Relaxed structures from a DFT study of P on Rh's site at the 1/2⟨110⟩ 60° dislocation in Rh (Fm-3m)

They can include metastable forms and reference structures, such as a clean host or a free molecule. Learned potentials proposed many of the starting structures, and made any amorphous part.

The defect in the dipole's cell (PRh629), relaxed in PBEsol with the first 420 atoms held:
630
Lattice="40.6923 0 -0.6684 1.2043 26.2167 0.6924 0 0 8.0214" pbc="T T T"
Rh 19.523 1.009 -0.283
Rh 39.639 9.877 -0.299
Rh 29.058 0.848 -0.168
Rh 24.29 0.858 -0.246
Rh 25.884 3.016 -0.175
Rh 21.156 3.115 -0.21
Rh 22.783 5.244 -0.15
Rh 38.204 7.618 -0.202
Rh 35.098 9.699 -0.171
Rh 36.579 11.949 -0.233
Rh 33.828 0.95 -0.06
Rh 30.61 3.037 -0.112
Rh 35.337 3.162 -0.056
Rh 27.461 5.187 -0.125
Rh 32.133 5.243 -0.098
Rh 36.815 5.379 -0.078
Rh 33.62 7.463 -0.122
Rh 38.6 1.124 0.007
Rh 40.088 3.338 0.003
Rh 2.021 7.829 0.24
Rh 33.509 24.956 0.602
Rh 0.868 5.543 0.703
Rh 35.343 20.712 0.672
Rh 36.815 22.917 0.705
Rh 38.303 25.131 0.701
Rh 2.701 1.299 0.774
Rh 40.088 20.876 0.786
Rh 41.566 23.092 0.764
Rh 7.524 1.367 0.937
Rh 4.237 3.482 0.891
Rh 40.325 14.306 0.942
Rh 38.699 18.637 0.91
Rh 17.13 1.117 1.041
Rh 12.33 1.321 1.006
Rh 9.119 3.534 1.036
Rh 40.47 7.722 1.049
Rh 38.845 12.043 1.031
Rh 37.264 16.377 1.008
Rh 26.672 0.838 1.121
Rh 21.91 0.917 1.071
Rh 23.523 3.05 1.142
Rh 18.78 3.206 1.115
Rh 13.991 3.427 1.091
Rh 5.761 5.64 1.101
Rh 37.373 9.78 1.11
Rh 35.793 14.118 1.095
Rh 31.446 0.884 1.229
Rh 28.246 3.013 1.191
Rh 25.124 5.201 1.198
Rh 29.797 5.202 1.227
Rh 20.435 5.313 1.179
Rh 34.471 5.305 1.249
Rh 15.682 5.508 1.171
Rh 10.679 5.668 1.161
Rh 31.317 7.41 1.23
Rh 35.918 7.533 1.186
Rh 13.092 7.872 1.235
Rh 32.817 9.634 1.207
Rh 34.31 11.87 1.167
Rh 36.211 1.033 1.312
Rh 32.972 3.09 1.255
Rh 37.709 3.246 1.306
Rh 39.172 5.462 1.281
Rh 8.712 7.89 1.279
Rh 14.644 9.988 1.295
Rh 10.167 10.113 1.344
Rh 4.257 7.856 1.431
Rh 5.706 10.07 1.444
Rh 7.198 12.293 1.428
Rh 11.697 12.292 1.371
Rh 13.247 14.443 1.402
Rh 8.709 14.504 1.432
Rh 2.382 25.305 1.436
Rh 2.685 12.212 1.54
Rh 4.172 14.444 1.496
Rh 1.112 16.556 1.548
Rh 5.676 16.668 1.478
Rh 10.244 16.691 1.451
Rh 2.59 18.792 1.498
Rh 7.199 18.879 1.478
Rh 11.812 18.861 1.483
Rh 4.077 21.012 1.474
Rh 13.427 21.012 1.526
Rh 8.749 21.069 1.501
Rh 5.6 23.218 1.488
Rh 7.151 25.407 1.544
Rh 1.209 9.975 1.613
Rh 15.054 23.141 1.586
Rh 10.326 23.24 1.551
Rh 11.919 25.398 1.622
Rh 16.687 25.248 1.658
Rh 31.1 24.913 1.846
Rh 34.413 22.821 1.972
Rh 35.906 25.035 1.999
Rh 0.304 1.219 2.051
Rh 1.797 3.434 2.077
Rh 37.731 20.793 2.1
Rh 39.194 23.009 2.075
Rh 40.692 25.222 2.07
Rh 5.11 1.342 2.204
Rh 40.986 18.722 2.196
Rh 9.931 1.367 2.315
Rh 6.673 3.512 2.323
Rh 3.327 5.594 2.303
Rh 41.111 12.137 2.288
Rh 39.531 16.474 2.272
Rh 36.434 18.532 2.334
Rh 24.29 0.858 2.428
Rh 19.523 1.009 2.391
Rh 14.732 1.227 2.363
Rh 16.392 3.313 2.441
Rh 11.568 3.517 2.406
Rh 39.639 9.877 2.374
Rh 36.579 11.949 2.441
Rh 38.059 14.212 2.351
Rh 35.003 16.28 2.438
Rh 29.058 0.848 2.506
Rh 25.884 3.016 2.499
Rh 21.156 3.115 2.464
Rh 22.783 5.244 2.524
Rh 27.461 5.187 2.549
Rh 18.073 5.403 2.511
Rh 13.223 5.612 2.504
Rh 8.193 5.663 2.482
Rh 38.204 7.618 2.472
Rh 35.098 9.699 2.502
Rh 33.828 0.95 2.613
Rh 30.61 3.037 2.562
Rh 35.337 3.162 2.617
Rh 32.133 5.243 2.576
Rh 36.815 5.379 2.596
Rh 33.62 7.463 2.552
Rh 15.296 7.746 2.563
Rh 10.905 7.923 2.589
Rh 38.6 1.124 2.681
Rh 40.088 3.338 2.677
Rh 6.492 7.859 2.666
Rh 7.936 10.096 2.723
Rh 12.404 10.082 2.652
Rh 9.446 12.31 2.731
Rh 4.946 12.263 2.812
Rh 6.442 14.485 2.795
Rh 10.978 14.492 2.751
Rh 3.393 16.621 2.843
Rh 7.96 16.694 2.798
Rh 12.528 16.655 2.783
Rh 4.893 18.845 2.82
Rh 9.506 18.885 2.816
Rh 1.739 20.95 2.801
Rh 6.413 21.054 2.822
Rh 3.238 23.165 2.794
Rh 4.764 25.371 2.82
Rh 2.021 7.829 2.913
Rh 3.464 10.04 2.855
Rh 1.901 14.385 2.884
Rh 11.086 21.055 2.852
Rh 7.963 23.243 2.859
Rh 12.687 23.206 2.908
Rh 9.538 25.418 2.928
Rh 14.3 25.339 2.979
Rh 35.343 20.712 3.346
Rh 33.509 24.956 3.276
Rh 2.701 1.299 3.447
Rh 0.868 5.543 3.376
Rh 36.815 22.917 3.379
Rh 41.566 23.092 3.438
Rh 38.303 25.131 3.375
Rh 40.088 20.876 3.459
Rh 7.524 1.367 3.611
Rh 4.237 3.482 3.565
Rh 40.325 14.306 3.616
Rh 38.699 18.637 3.584
Rh 21.91 0.917 3.744
Rh 17.13 1.117 3.714
Rh 12.33 1.321 3.679
Rh 9.119 3.534 3.71
Rh 40.47 7.722 3.722
Rh 38.845 12.043 3.705
Rh 37.264 16.377 3.682
Rh 26.672 0.838 3.795
Rh 23.523 3.05 3.816
Rh 18.78 3.206 3.788
Rh 13.991 3.427 3.765
Rh 15.682 5.508 3.845
Rh 5.761 5.64 3.775
Rh 10.679 5.668 3.835
Rh 37.373 9.78 3.784
Rh 34.31 11.87 3.84
Rh 35.793 14.118 3.769
Rh 31.446 0.884 3.903
Rh 28.247 3.013 3.864
Rh 32.972 3.09 3.929
Rh 25.124 5.201 3.871
Rh 29.797 5.202 3.901
Rh 20.435 5.313 3.852
Rh 34.471 5.305 3.923
Rh 31.317 7.41 3.904
Rh 35.918 7.533 3.86
Rh 13.092 7.872 3.909
Rh 32.817 9.634 3.881
Rh 36.211 1.033 3.985
Rh 37.709 3.246 3.98
Rh 39.172 5.462 3.955
Rh 8.712 7.89 3.953
Rh 14.644 9.988 3.969
Rh 10.167 10.113 4.018
Rh 11.697 12.292 4.044
Rh 4.257 7.856 4.105
Rh 5.706 10.07 4.117
Rh 7.198 12.293 4.102
Rh 13.247 14.443 4.076
Rh 8.709 14.504 4.106
Rh 10.244 16.691 4.125
Rh 4.077 21.012 4.148
Rh 2.382 25.305 4.11
Rh 2.685 12.212 4.213
Rh 4.172 14.444 4.17
Rh 1.112 16.556 4.222
Rh 5.676 16.668 4.152
Rh 2.59 18.792 4.172
Rh 7.199 18.879 4.152
Rh 11.812 18.861 4.156
Rh 13.427 21.012 4.2
Rh 8.749 21.069 4.175
Rh 5.6 23.218 4.161
Rh 10.326 23.24 4.225
Rh 7.151 25.407 4.217
Rh 1.209 9.975 4.286
Rh 15.054 23.141 4.26
Rh 16.687 25.248 4.332
Rh 11.919 25.398 4.295
Rh 31.1 24.913 4.519
Rh 34.413 22.821 4.646
Rh 0.304 1.219 4.725
Rh 39.194 23.009 4.749
Rh 35.906 25.035 4.672
Rh 40.692 25.222 4.744
Rh 1.797 3.434 4.751
Rh 37.731 20.793 4.774
Rh 5.11 1.342 4.877
Rh 39.531 16.474 4.946
Rh 40.986 18.722 4.87
Rh 14.732 1.227 5.036
Rh 9.931 1.367 4.989
Rh 6.672 3.512 4.996
Rh 3.327 5.594 4.977
Rh 39.639 9.877 5.048
Rh 41.111 12.137 4.962
Rh 38.059 14.212 5.025
Rh 36.434 18.532 5.008
Rh 24.29 0.858 5.102
Rh 19.523 1.009 5.065
Rh 21.156 3.115 5.138
Rh 16.392 3.313 5.115
Rh 11.568 3.517 5.079
Rh 38.204 7.618 5.146
Rh 36.579 11.949 5.114
Rh 35.003 16.28 5.112
Rh 29.058 0.848 5.18
Rh 25.884 3.016 5.173
Rh 30.61 3.037 5.236
Rh 22.783 5.244 5.198
Rh 27.461 5.187 5.223
Rh 32.133 5.243 5.25
Rh 18.073 5.403 5.184
Rh 13.223 5.612 5.177
Rh 8.193 5.663 5.156
Rh 33.62 7.463 5.226
Rh 15.296 7.746 5.237
Rh 35.098 9.699 5.176
Rh 33.828 0.95 5.287
Rh 35.337 3.162 5.291
Rh 40.088 3.338 5.35
Rh 36.815 5.379 5.27
Rh 6.492 7.859 5.34
Rh 10.905 7.923 5.263
Rh 12.404 10.082 5.325
Rh 38.6 1.124 5.354
Rh 7.936 10.096 5.397
Rh 9.446 12.31 5.404
Rh 10.978 14.492 5.425
Rh 3.464 10.04 5.529
Rh 4.946 12.263 5.486
Rh 6.442 14.485 5.469
Rh 3.393 16.621 5.517
Rh 7.96 16.694 5.472
Rh 12.528 16.655 5.456
Rh 4.893 18.845 5.494
Rh 9.506 18.885 5.49
Rh 1.739 20.95 5.475
Rh 6.413 21.054 5.496
Rh 11.086 21.055 5.526
Rh 3.238 23.165 5.468
Rh 7.963 23.243 5.533
Rh 4.764 25.371 5.494
Rh 2.021 7.829 5.587
Rh 1.901 14.385 5.557
Rh 12.687 23.206 5.582
Rh 9.538 25.418 5.602
Rh 14.3 25.339 5.653
Rh 33.509 24.956 5.95
Rh 0.868 5.543 6.05
Rh 35.343 20.712 6.02
Rh 38.303 25.131 6.049
Rh 2.701 1.299 6.121
Rh 40.088 20.876 6.133
Rh 36.815 22.917 6.052
Rh 41.566 23.092 6.112
Rh 4.237 3.482 6.239
Rh 7.524 1.367 6.284
Rh 40.325 14.306 6.29
Rh 38.699 18.637 6.258
Rh 21.91 0.917 6.418
Rh 17.13 1.117 6.388
Rh 12.33 1.321 6.353
Rh 13.991 3.427 6.438
Rh 9.119 3.534 6.383
Rh 5.761 5.64 6.449
Rh 40.47 7.722 6.396
Rh 38.845 12.043 6.378
Rh 35.793 14.118 6.442
Rh 37.264 16.377 6.356
Rh 26.672 0.838 6.469
Rh 23.523 3.05 6.489
Rh 28.247 3.013 6.538
Rh 18.78 3.206 6.462
Rh 25.124 5.201 6.545
Rh 20.435 5.313 6.526
Rh 15.682 5.508 6.518
Rh 10.679 5.668 6.509
Rh 35.918 7.533 6.533
Rh 37.373 9.78 6.457
Rh 34.31 11.87 6.514
Rh 31.446 0.884 6.576
Rh 32.972 3.09 6.603
Rh 29.797 5.202 6.575
Rh 34.471 5.305 6.596
Rh 39.172 5.462 6.629
Rh 31.317 7.41 6.577
Rh 8.712 7.89 6.627
Rh 13.092 7.872 6.583
Rh 32.817 9.634 6.554
Rh 14.644 9.988 6.643
Rh 36.211 1.033 6.659
Rh 37.709 3.246 6.654
Rh 10.167 10.113 6.691
Rh 11.697 12.292 6.718
Rh 4.257 7.856 6.778
Rh 5.706 10.071 6.791
Rh 7.198 12.293 6.775
Rh 4.172 14.444 6.843
Rh 13.247 14.443 6.75
Rh 8.709 14.504 6.78
Rh 5.676 16.668 6.826
Rh 10.244 16.691 6.799
Rh 2.59 18.792 6.846
Rh 7.199 18.879 6.826
Rh 11.812 18.861 6.83
Rh 4.077 21.012 6.821
Rh 8.749 21.069 6.848
Rh 5.6 23.218 6.835
Rh 2.382 25.305 6.784
Rh 2.685 12.212 6.887
Rh 1.112 16.556 6.895
Rh 13.427 21.012 6.874
Rh 15.054 23.141 6.934
Rh 10.326 23.24 6.898
Rh 7.151 25.407 6.891
Rh 1.209 9.975 6.96
Rh 16.687 25.248 7.006
Rh 11.919 25.398 6.969
Rh 31.1 24.913 7.193
Rh 34.413 22.821 7.319
Rh 35.906 25.035 7.346
Rh 0.304 1.219 7.398
Rh 1.797 3.434 7.424
Rh 37.731 20.793 7.447
Rh 39.194 23.009 7.422
Rh 40.692 25.222 7.417
Rh 40.986 18.722 7.544
Rh 5.11 1.342 7.551
Rh 41.111 12.137 7.635
Rh 39.531 16.474 7.62
Rh 14.732 1.227 7.71
Rh 9.931 1.367 7.662
Rh 6.672 3.512 7.67
Rh 3.327 5.594 7.651
Rh 38.059 14.212 7.698
Rh 36.434 18.532 7.681
Rh 16.392 3.313 7.788
Rh 11.568 3.517 7.753
Rh 8.193 5.663 7.829
Rh 35.003 16.28 7.785
Rh 18.073 5.403 7.858
Rh 13.223 5.612 7.851
Rh 15.296 7.746 7.911
Rh 10.905 7.924 7.936
Rh 6.492 7.859 8.014
Rh 12.404 10.082 7.999
Rh 7.936 10.096 8.07
Rh 9.446 12.31 8.078
Rh 6.442 14.485 8.143
Rh 10.978 14.492 8.1
Rh 7.96 16.694 8.146
Rh 12.528 16.655 8.131
Rh 1.739 20.95 8.149
Rh 3.238 23.165 8.142
Rh 3.464 10.04 8.202
Rh 4.946 12.263 8.16
Rh 1.901 14.385 8.232
Rh 3.393 16.621 8.191
Rh 4.893 18.845 8.168
Rh 9.506 18.885 8.164
Rh 6.413 21.054 8.171
Rh 11.086 21.055 8.2
Rh 7.963 23.243 8.207
Rh 4.764 25.371 8.168
Rh 12.687 23.206 8.256
Rh 14.3 25.339 8.327
Rh 9.538 25.418 8.276
Rh 33.525 14.043 -0.163
Rh 24.398 7.395 -0.108
Rh 29.011 7.377 -0.103
Rh 19.806 7.524 -0.113
Rh 25.966 9.563 -0.079
Rh 30.534 9.588 -0.103
Rh 21.406 9.664 -0.067
Rh 27.499 11.753 -0.059
Rh 32.039 11.812 -0.121
Rh 29.008 13.966 -0.051
Rh 22.966 11.816 -0.032
Rh 24.504 13.99 -0.011
Rh 25.994 16.144 0.012
Rh 27.49 18.366 0.096
Rh 23.12 18.414 0.164
Rh 25.536 20.583 0.218
Rh 30.447 20.614 0.277
Rh 27.094 22.721 0.343
Rh 22.22 22.831 0.29
Rh 23.882 24.935 0.373
Rh 28.687 24.889 0.44
Rh 31.972 22.772 0.485
Rh 34.188 18.425 1.137
Rh 22.096 7.446 1.225
Rh 26.704 7.372 1.234
Rh 17.535 7.625 1.223
Rh 28.252 9.562 1.249
Rh 31.263 13.992 1.236
Rh 32.74 16.215 1.198
Rh 23.681 9.599 1.264
Rh 19.14 9.758 1.275
Rh 25.234 11.759 1.291
Rh 29.769 11.772 1.252
Rh 20.704 11.898 1.316
Rh 16.199 12.118 1.34
Rh 26.757 13.948 1.317
Rh 28.26 16.161 1.32
Rh 22.262 14.04 1.363
Rh 17.768 14.254 1.38
Rh 23.803 16.182 1.39
Rh 19.338 16.387 1.422
Rh 14.811 16.589 1.444
Rh 29.713 18.399 1.384
Rh 25.303 18.331 1.47
Rh 20.912 18.509 1.498
Rh 16.407 18.731 1.491
Rh 18.139 20.852 1.542
Rh 28.014 20.589 1.572
Rh 22.985 20.652 1.56
Rh 24.647 22.739 1.648
Rh 19.819 22.942 1.612
Rh 32.882 20.66 1.747
Rh 29.536 22.743 1.728
Rh 26.28 24.888 1.736
Rh 21.48 25.027 1.691
Rh 33.525 14.043 2.51
Rh 24.398 7.394 2.565
Rh 29.012 7.377 2.571
Rh 19.805 7.525 2.561
Rh 25.965 9.567 2.593
Rh 30.534 9.588 2.571
Rh 21.406 9.666 2.606
Rh 16.886 9.869 2.619
Rh 22.967 11.813 2.642
Rh 27.503 11.752 2.613
Rh 32.038 11.812 2.553
Rh 29.009 13.962 2.62
Rh 30.488 16.186 2.605
Rh 31.949 18.398 2.62
Rh 18.448 12.003 2.665
Rh 13.95 12.223 2.691
Rh 24.518 13.96 2.672
Rh 20.014 14.144 2.709
Rh 15.513 14.361 2.73
Rh 26.037 16.138 2.708
Rh 21.571 16.275 2.752
Rh 17.09 16.497 2.774
Rh 23.113 18.384 2.82
Rh 27.495 18.357 2.773
Rh 18.677 18.633 2.832
Rh 14.116 18.808 2.824
Rh 25.526 20.588 2.895
Rh 20.527 20.748 2.886
Rh 15.776 20.943 2.872
Rh 17.43 23.05 2.937
Rh 30.447 20.615 2.95
Rh 27.092 22.72 3.016
Rh 22.231 22.819 2.965
Rh 23.881 24.931 3.047
Rh 19.081 25.139 3.011
Rh 28.685 24.889 3.114
Rh 31.973 22.772 3.159
Rh 34.187 18.425 3.811
Rh 22.096 7.446 3.899
Rh 26.704 7.373 3.905
Rh 17.534 7.624 3.897
Rh 23.681 9.596 3.938
Rh 28.251 9.562 3.923
Rh 19.139 9.757 3.947
Rh 29.768 11.772 3.927
Rh 31.262 13.993 3.91
Rh 32.74 16.215 3.868
Rh 25.237 11.748 3.959
Rh 20.702 11.897 3.993
Rh 16.198 12.118 4.014
Rh 26.762 13.945 3.986
Rh 22.261 14.031 4.023
Rh 28.268 16.161 4.003
Rh 17.767 14.253 4.058
Rh 23.805 16.171 4.074
Rh 19.334 16.387 4.109
Rh 14.812 16.588 4.114
Rh 25.298 18.337 4.141
Rh 29.712 18.399 4.063
Rh 20.924 18.508 4.168
Rh 16.407 18.732 4.165
Rh 22.977 20.632 4.236
Rh 28.014 20.59 4.244
Rh 18.138 20.853 4.217
Rh 24.644 22.734 4.324
Rh 19.819 22.943 4.285
Rh 32.883 20.661 4.421
Rh 29.536 22.743 4.402
Rh 26.278 24.887 4.41
Rh 21.479 25.029 4.363
Rh 24.398 7.394 5.24
Rh 29.011 7.378 5.244
Rh 19.805 7.523 5.234
Rh 30.534 9.588 5.244
Rh 32.038 11.812 5.227
Rh 33.524 14.043 5.184
Rh 25.966 9.562 5.27
Rh 21.406 9.663 5.279
Rh 16.887 9.869 5.293
Rh 22.967 11.808 5.316
Rh 27.5 11.752 5.289
Rh 18.447 12.003 5.338
Rh 24.516 13.951 5.34
Rh 29.008 13.966 5.295
Rh 30.5 16.185 5.281
Rh 31.95 18.399 5.294
Rh 13.95 12.223 5.365
Rh 20.017 14.138 5.384
Rh 15.512 14.36 5.404
Rh 26.003 16.143 5.403
Rh 21.603 16.267 5.449
Rh 17.076 16.499 5.449
Rh 23.13 18.355 5.525
Rh 27.488 18.366 5.451
Rh 18.682 18.63 5.503
Rh 14.115 18.807 5.498
Rh 15.775 20.943 5.546
Rh 25.531 20.583 5.572
Rh 30.447 20.614 5.624
Rh 20.529 20.747 5.558
Rh 22.219 22.829 5.638
Rh 17.431 23.05 5.611
Rh 27.093 22.722 5.691
Rh 23.88 24.933 5.72
Rh 19.081 25.139 5.684
Rh 31.972 22.773 5.832
Rh 28.686 24.889 5.787
Rh 32.743 16.215 6.543
Rh 34.188 18.426 6.485
Rh 22.096 7.447 6.573
Rh 26.705 7.37 6.58
Rh 17.537 7.627 6.572
Rh 23.682 9.601 6.613
Rh 28.251 9.562 6.597
Rh 19.142 9.762 6.622
Rh 25.232 11.759 6.64
Rh 29.768 11.772 6.601
Rh 31.263 13.993 6.585
P 23.839 16.029 6.642
Rh 20.701 11.891 6.664
Rh 16.199 12.119 6.688
Rh 26.764 13.943 6.666
Rh 22.272 14.048 6.704
Rh 17.77 14.256 6.73
Rh 28.263 16.163 6.674
Rh 29.71 18.397 6.734
Rh 19.337 16.386 6.779
Rh 14.808 16.589 6.79
Rh 25.278 18.309 6.818
Rh 20.921 18.515 6.843
Rh 16.407 18.731 6.838
Rh 22.999 20.646 6.898
Rh 28.015 20.594 6.919
Rh 18.138 20.852 6.89
Rh 24.645 22.738 6.997
Rh 19.819 22.943 6.96
Rh 21.479 25.029 7.037
Rh 32.883 20.661 7.095
Rh 29.539 22.744 7.076
Rh 26.281 24.888 7.084
Rh 16.887 9.87 7.966
Rh 18.448 12.005 8.013
Rh 13.95 12.223 8.038
Rh 30.499 16.185 7.953
Rh 31.95 18.399 7.968
Rh 20.019 14.142 8.053
Rh 15.512 14.36 8.077
Rh 21.625 16.278 8.075
Rh 17.077 16.499 8.122
Rh 18.679 18.63 8.178
Rh 14.116 18.807 8.172
Rh 20.531 20.747 8.232
Rh 15.775 20.942 8.22
Rh 17.431 23.05 8.284
Rh 19.081 25.139 8.359
